Relaxed structures from a DFT study of an adatom of H on free-standing monolayer MoSi2N4

They can include metastable forms and reference structures, such as a clean host or a free molecule. Learned potentials proposed many of the starting structures, and made any amorphous part.

A slab (HMo36N144Si72, net moment 1 μB), relaxed in rev-vdW-DF2:
253
Lattice="17.4158 0 0 -8.7079 15.0825 0 0 0 23" pbc="T T F"
N 1.451 0.838 6.987
N 4.353 0.838 6.989
N 7.257 0.839 6.988
N 10.16 0.838 6.989
N 13.063 0.838 6.987
N 15.965 0.844 6.966
N 0 3.353 6.985
N 2.903 3.351 6.989
N 5.805 3.352 6.988
N 8.708 3.352 6.988
N 11.611 3.351 6.989
N 14.513 3.353 6.985
N -1.451 5.867 6.984
N 1.452 5.865 6.987
N 4.354 5.865 6.988
N 7.257 5.865 6.988
N 10.159 5.865 6.988
N 13.061 5.865 6.987
N -2.903 8.379 6.984
N 0 8.379 6.984
N 2.903 8.379 6.987
N 5.806 8.379 6.989
N 8.707 8.38 6.989
N 11.61 8.379 6.987
N -4.353 10.892 6.984
N -1.451 10.893 6.984
N 1.45 10.892 6.984
N 4.353 10.892 6.985
N 7.257 10.894 6.987
N 10.16 10.892 6.985
N -5.804 13.406 6.985
N -2.903 13.407 6.987
N 0 13.407 6.987
N 2.901 13.406 6.986
N 5.8 13.404 6.966
N 8.713 13.404 6.966
Si 7.257 14.245 7.449
Si -0.002 1.676 7.485
Si 2.901 1.675 7.49
Si 5.805 1.676 7.489
Si 8.708 1.676 7.489
Si 11.612 1.675 7.49
Si 14.515 1.676 7.485
Si -1.451 4.191 7.485
Si 1.451 4.189 7.488
Si 4.354 4.189 7.489
Si 7.257 4.19 7.489
Si 10.159 4.189 7.489
Si 13.062 4.189 7.488
Si -2.903 6.704 7.486
Si 0 6.704 7.486
Si 2.903 6.703 7.488
Si 5.806 6.704 7.489
Si 8.708 6.704 7.489
Si 11.61 6.703 7.488
Si -4.354 9.217 7.486
Si -1.451 9.217 7.485
Si 1.451 9.217 7.486
Si 4.354 9.217 7.488
Si 7.257 9.219 7.49
Si 10.159 9.217 7.488
Si -5.804 11.73 7.485
Si -2.902 11.731 7.486
Si 0 11.731 7.486
Si 2.902 11.73 7.485
Si 5.804 11.732 7.485
Si 8.709 11.732 7.485
Si -7.257 14.243 7.485
Si -4.354 14.244 7.488
Si -1.451 14.245 7.488
Si 1.452 14.244 7.488
Si 4.355 14.243 7.485
N -0.004 1.681 9.229
N 2.899 1.674 9.234
N 5.804 1.676 9.233
N 8.709 1.676 9.233
N 11.614 1.674 9.234
N 14.517 1.681 9.229
N -1.451 4.194 9.229
N 1.451 4.19 9.232
N 4.354 4.189 9.233
N 7.257 4.19 9.233
N 10.16 4.189 9.233
N 13.063 4.189 9.232
N -2.902 6.705 9.229
N 0 6.705 9.229
N 2.903 6.703 9.231
N 5.806 6.704 9.233
N 8.707 6.704 9.233
N 11.61 6.703 9.231
N -4.352 9.216 9.229
N -1.451 9.217 9.229
N 1.45 9.216 9.229
N 4.354 9.218 9.232
N 7.257 9.221 9.234
N 10.16 9.218 9.232
N -5.802 11.729 9.229
N -2.901 11.73 9.229
N -0.001 11.73 9.229
N 2.899 11.729 9.229
N 5.799 11.732 9.229
N 8.714 11.732 9.229
N -7.255 14.239 9.229
N -4.354 14.244 9.232
N -1.451 14.245 9.231
N 1.452 14.244 9.232
N 4.352 14.239 9.23
N 7.257 14.245 9.183
Mo 5.805 0 10.476
Mo 8.708 0 10.476
Mo -1.451 2.519 10.474
Mo 1.446 2.514 10.476
Mo 4.351 2.512 10.478
Mo 7.257 2.513 10.478
Mo 10.163 2.512 10.478
Mo 13.068 2.514 10.476
Mo -2.902 5.03 10.474
Mo 0 5.03 10.474
Mo 2.902 5.028 10.476
Mo 5.805 5.028 10.478
Mo 8.708 5.028 10.478
Mo 11.611 5.028 10.476
Mo -4.353 7.542 10.475
Mo -1.451 7.542 10.475
Mo 1.45 7.542 10.475
Mo 4.354 7.541 10.476
Mo 7.257 7.545 10.478
Mo 10.16 7.541 10.476
Mo -5.803 10.054 10.474
Mo -2.902 10.054 10.475
Mo -0.001 10.054 10.475
Mo 2.9 10.054 10.474
Mo 5.802 10.06 10.476
Mo 8.711 10.06 10.476
Mo -7.252 12.566 10.474
Mo -4.352 12.567 10.474
Mo -1.451 12.568 10.475
Mo 1.449 12.567 10.474
Mo 4.349 12.566 10.474
Mo 7.257 12.593 10.465
Mo -5.808 15.078 10.477
Mo 2.905 15.078 10.477
Mo 5.826 15.071 10.465
Mo 8.687 15.071 10.465
N 7.257 14.245 11.61
N -0.014 1.67 11.719
N 2.896 1.672 11.721
N 5.804 1.675 11.722
N 8.709 1.675 11.722
N 11.617 1.672 11.721
N 14.527 1.67 11.718
N -1.451 4.194 11.717
N 1.45 4.191 11.717
N 4.353 4.189 11.722
N 7.257 4.19 11.722
N 10.161 4.189 11.722
N 13.063 4.191 11.717
N -2.902 6.705 11.72
N 0 6.705 11.72
N 2.902 6.704 11.72
N 5.805 6.705 11.722
N 8.708 6.705 11.722
N 11.611 6.704 11.72
N -4.353 9.217 11.72
N -1.451 9.217 11.72
N 1.45 9.217 11.72
N 4.353 9.217 11.717
N 7.257 9.224 11.721
N 10.161 9.217 11.717
N -5.801 11.729 11.717
N -2.902 11.73 11.72
N -0.001 11.73 11.72
N 2.899 11.728 11.717
N 5.803 11.746 11.718
N 8.71 11.746 11.718
N -7.269 14.236 11.718
N -4.353 14.243 11.717
N -1.451 14.244 11.72
N 1.451 14.243 11.717
N 4.366 14.236 11.718
Si -0.017 1.652 13.462
Si 2.895 1.671 13.466
Si 5.803 1.675 13.466
Si 8.71 1.675 13.466
Si 11.619 1.671 13.466
Si 14.53 1.652 13.462
Si -1.451 4.183 13.463
Si 1.447 4.184 13.462
Si 4.352 4.188 13.466
Si 7.257 4.19 13.467
Si 10.161 4.188 13.466
Si 13.066 4.184 13.462
Si -2.902 6.702 13.464
Si 0 6.702 13.464
Si 2.902 6.704 13.465
Si 5.805 6.706 13.466
Si 8.708 6.706 13.466
Si 11.611 6.703 13.465
Si -4.355 9.218 13.464
Si -1.451 9.217 13.465
Si 1.453 9.218 13.464
Si 4.356 9.224 13.462
Si 7.257 9.226 13.466
Si 10.157 9.224 13.462
Si -5.811 11.734 13.463
Si -2.904 11.732 13.464
Si 0.002 11.731 13.464
Si 2.908 11.734 13.463
Si 5.818 11.757 13.462
Si 8.695 11.757 13.461
Si -7.286 14.243 13.461
Si -4.361 14.243 13.462
Si -1.451 14.244 13.465
Si 1.458 14.243 13.462
Si 4.383 14.242 13.462
N 1.443 0.834 13.966
N 4.35 0.837 13.963
N 7.257 0.838 13.965
N 10.163 0.837 13.963
N 13.07 0.833 13.966
N 15.964 0.85 14.03
N -0.001 3.343 13.953
N 2.9 3.349 13.963
N 11.613 3.349 13.963
N 14.514 3.343 13.953
N 5.804 3.351 13.966
N 8.709 3.351 13.966
N -1.451 5.863 13.963
N 1.451 5.863 13.963
N 4.354 5.865 13.965
N 7.257 5.866 13.966
N 10.159 5.865 13.965
N 13.062 5.863 13.962
N -2.903 8.379 13.964
N 0.001 8.379 13.964
N 2.905 8.381 13.963
N 5.806 8.383 13.963
N 8.707 8.383 13.963
N 11.608 8.381 13.962
N -4.356 10.894 13.963
N -1.451 10.894 13.964
N 1.454 10.894 13.963
N 4.361 10.898 13.953
N 7.257 10.902 13.966
N 10.152 10.898 13.952
N -5.813 13.41 13.952
N -2.905 13.408 13.962
N 0.002 13.408 13.962
N 2.911 13.41 13.953
N 5.795 13.401 14.03
N 8.718 13.401 14.03
Si 7.257 14.245 14.552
H 7.257 14.245 16.034

A slab (HMo36N144Si72, charge -1), relaxed in rev-vdW-DF2:
253
Lattice="17.4158 0 0 -8.7079 15.0825 0 0 0 23" pbc="T T F"
N 1.451 0.838 6.999
N 4.354 0.838 7.001
N 7.257 0.838 7.002
N 10.159 0.838 7.001
N 13.062 0.838 6.999
N 15.965 0.843 6.98
N 0 3.353 6.997
N 2.903 3.352 7.001
N 5.805 3.352 7.002
N 8.708 3.352 7.002
N 11.61 3.352 7.001
N 14.513 3.353 6.997
N -1.451 5.866 6.998
N 1.452 5.866 7
N 4.354 5.865 7.001
N 7.257 5.865 7.002
N 10.159 5.865 7.002
N 13.062 5.866 7
N -2.903 8.379 6.999
N 0 8.379 6.999
N 2.902 8.379 7
N 5.805 8.379 7.001
N 8.708 8.379 7.001
N 11.611 8.379 7
N -4.353 10.892 6.999
N -1.451 10.893 6.999
N 1.45 10.892 6.999
N 4.353 10.892 6.997
N 7.257 10.893 6.999
N 10.16 10.892 6.998
N -5.804 13.406 6.998
N -2.902 13.407 7
N 0 13.407 7
N 2.901 13.406 6.998
N 5.801 13.404 6.98
N 8.713 13.404 6.981
Si -0.002 1.675 7.509
Si 2.9 1.674 7.51
Si 5.804 1.675 7.509
Si 8.709 1.675 7.509
Si 11.613 1.674 7.51
Si 14.516 1.675 7.509
Si -1.451 4.189 7.506
Si 1.45 4.189 7.508
Si 4.353 4.189 7.509
Si 7.257 4.19 7.509
Si 10.16 4.189 7.509
Si 13.063 4.189 7.508
Si -2.902 6.703 7.506
Si 0 6.703 7.506
Si 2.902 6.704 7.507
Si 5.805 6.705 7.509
Si 8.708 6.705 7.509
Si 11.611 6.704 7.508
Si -4.354 9.217 7.507
Si -1.451 9.217 7.506
Si 1.451 9.217 7.506
Si 4.354 9.219 7.508
Si 7.257 9.22 7.51
Si 10.159 9.219 7.508
Si -5.806 11.731 7.507
Si -2.903 11.731 7.507
Si 0 11.731 7.507
Si 2.903 11.731 7.507
Si 5.805 11.733 7.509
Si 8.708 11.733 7.509
Si -7.259 14.243 7.509
Si -4.356 14.244 7.508
Si -1.451 14.244 7.508
Si 1.453 14.244 7.508
Si 4.356 14.243 7.509
Si 7.257 14.245 7.476
N -0.005 1.676 9.246
N 2.901 1.675 9.25
N 5.804 1.676 9.25
N 8.709 1.676 9.25
N 11.612 1.675 9.25
N 14.518 1.676 9.246
N -1.451 4.191 9.246
N 1.45 4.189 9.248
N 4.353 4.189 9.25
N 7.257 4.19 9.25
N 10.16 4.189 9.25
N 13.063 4.189 9.248
N -2.902 6.704 9.247
N 0 6.704 9.247
N 2.902 6.704 9.248
N 5.805 6.704 9.25
N 8.708 6.704 9.25
N 11.611 6.704 9.248
N -4.353 9.217 9.248
N -1.451 9.217 9.247
N 1.451 9.217 9.247
N 4.354 9.218 9.248
N 7.257 9.219 9.25
N 10.159 9.218 9.248
N -5.804 11.73 9.247
N -2.902 11.73 9.248
N 0 11.73 9.248
N 2.901 11.73 9.247
N 5.802 11.735 9.246
N 8.711 11.735 9.246
N -7.259 14.24 9.246
N -4.355 14.244 9.249
N -1.451 14.244 9.249
N 1.453 14.244 9.248
N 4.356 14.24 9.246
N 7.257 14.245 9.207
Mo 5.804 -0.001 10.494
Mo 8.709 -0.001 10.494
Mo -1.451 2.513 10.493
Mo 1.447 2.51 10.495
Mo 4.351 2.512 10.496
Mo 7.257 2.513 10.495
Mo 10.162 2.512 10.496
Mo 13.066 2.51 10.494
Mo -2.902 5.027 10.493
Mo -0.001 5.027 10.493
Mo 2.901 5.027 10.494
Mo 5.805 5.028 10.495
Mo 8.708 5.028 10.495
Mo 11.612 5.027 10.494
Mo -4.353 7.542 10.494
Mo -1.451 7.541 10.494
Mo 1.451 7.542 10.494
Mo 4.354 7.543 10.494
Mo 7.257 7.544 10.496
Mo 10.159 7.543 10.494
Mo -5.805 10.056 10.494
Mo -2.902 10.055 10.494
Mo 0 10.055 10.494
Mo 2.903 10.056 10.493
Mo 5.806 10.06 10.495
Mo 8.707 10.06 10.495
Mo -7.258 12.569 10.494
Mo -4.355 12.568 10.494
Mo -1.451 12.568 10.494
Mo 1.452 12.568 10.494
Mo 4.355 12.569 10.494
Mo 7.257 12.6 10.486
Mo -5.811 15.081 10.495
Mo 2.908 15.081 10.495
Mo 5.832 15.067 10.486
Mo 8.681 15.067 10.486
N -0.012 1.665 11.743
N 2.898 1.673 11.741
N 5.804 1.675 11.74
N 8.709 1.675 11.74
N 11.615 1.673 11.741
N 14.526 1.666 11.743
N -1.451 4.192 11.738
N 1.451 4.189 11.738
N 4.352 4.189 11.74
N 7.257 4.19 11.741
N 10.161 4.189 11.74
N 13.063 4.189 11.738
N -2.902 6.704 11.739
N 0 6.704 11.739
N 2.902 6.704 11.739
N 5.805 6.705 11.74
N 8.708 6.705 11.74
N 11.611 6.704 11.74
N -4.353 9.217 11.74
N -1.451 9.217 11.74
N 1.451 9.217 11.739
N 4.354 9.218 11.739
N 7.257 9.222 11.741
N 10.159 9.218 11.739
N -5.803 11.73 11.739
N -2.902 11.73 11.74
N 0 11.73 11.74
N 2.901 11.73 11.738
N 5.808 11.747 11.743
N 8.705 11.747 11.743
N -7.272 14.239 11.743
N -4.355 14.244 11.739
N -1.451 14.244 11.74
N 1.452 14.244 11.739
N 4.37 14.239 11.743
N 7.257 14.244 11.677
Si -0.017 1.653 13.478
Si 2.893 1.67 13.483
Si 5.802 1.674 13.482
Si 8.711 1.674 13.482
Si 11.62 1.67 13.483
Si 14.53 1.653 13.478
Si -1.451 4.182 13.481
Si 1.446 4.184 13.479
Si 4.351 4.188 13.482
Si 7.257 4.19 13.483
Si 10.162 4.188 13.482
Si 13.068 4.184 13.479
Si -2.902 6.701 13.482
Si 0 6.701 13.481
Si 2.902 6.704 13.481
Si 5.805 6.707 13.482
Si 8.708 6.707 13.482
Si 11.611 6.704 13.482
Si -4.355 9.219 13.482
Si -1.451 9.217 13.482
Si 1.453 9.219 13.482
Si 4.356 9.225 13.48
Si 7.257 9.228 13.483
Si 10.157 9.224 13.48
Si -5.811 11.734 13.482
Si -2.904 11.732 13.482
Si 0.002 11.732 13.482
Si 2.909 11.734 13.482
Si 5.816 11.757 13.479
Si 8.696 11.757 13.479
Si -7.285 14.242 13.479
Si -4.361 14.243 13.48
Si -1.451 14.244 13.482
Si 1.459 14.243 13.48
Si 4.382 14.241 13.479
N 1.444 0.834 13.992
N 4.351 0.837 13.987
N 7.257 0.838 13.987
N 10.162 0.837 13.987
N 13.069 0.834 13.992
N 0 3.346 13.979
N 2.9 3.35 13.987
N 11.613 3.349 13.987
N 14.513 3.346 13.979
N 5.804 3.351 13.988
N 8.709 3.351 13.988
N -1.451 5.864 13.987
N 1.451 5.864 13.986
N 4.354 5.865 13.987
N 7.256 5.866 13.988
N 10.159 5.865 13.987
N 13.062 5.864 13.987
N -2.903 8.379 13.987
N 0.001 8.379 13.987
N 2.904 8.38 13.987
N 5.806 8.382 13.987
N 8.707 8.382 13.987
N 11.609 8.38 13.987
N -4.355 10.894 13.988
N -1.451 10.893 13.987
N 1.453 10.894 13.987
N 4.359 10.896 13.98
N 7.256 10.901 13.992
N 10.154 10.896 13.98
N -5.81 13.41 13.98
N -2.904 13.407 13.987
N 0.001 13.407 13.987
N 2.908 13.409 13.98
N 15.964 0.864 14.062
N 5.783 13.394 14.062
N 8.73 13.394 14.062
Si 7.257 14.244 14.531
H 7.256 14.244 16.02
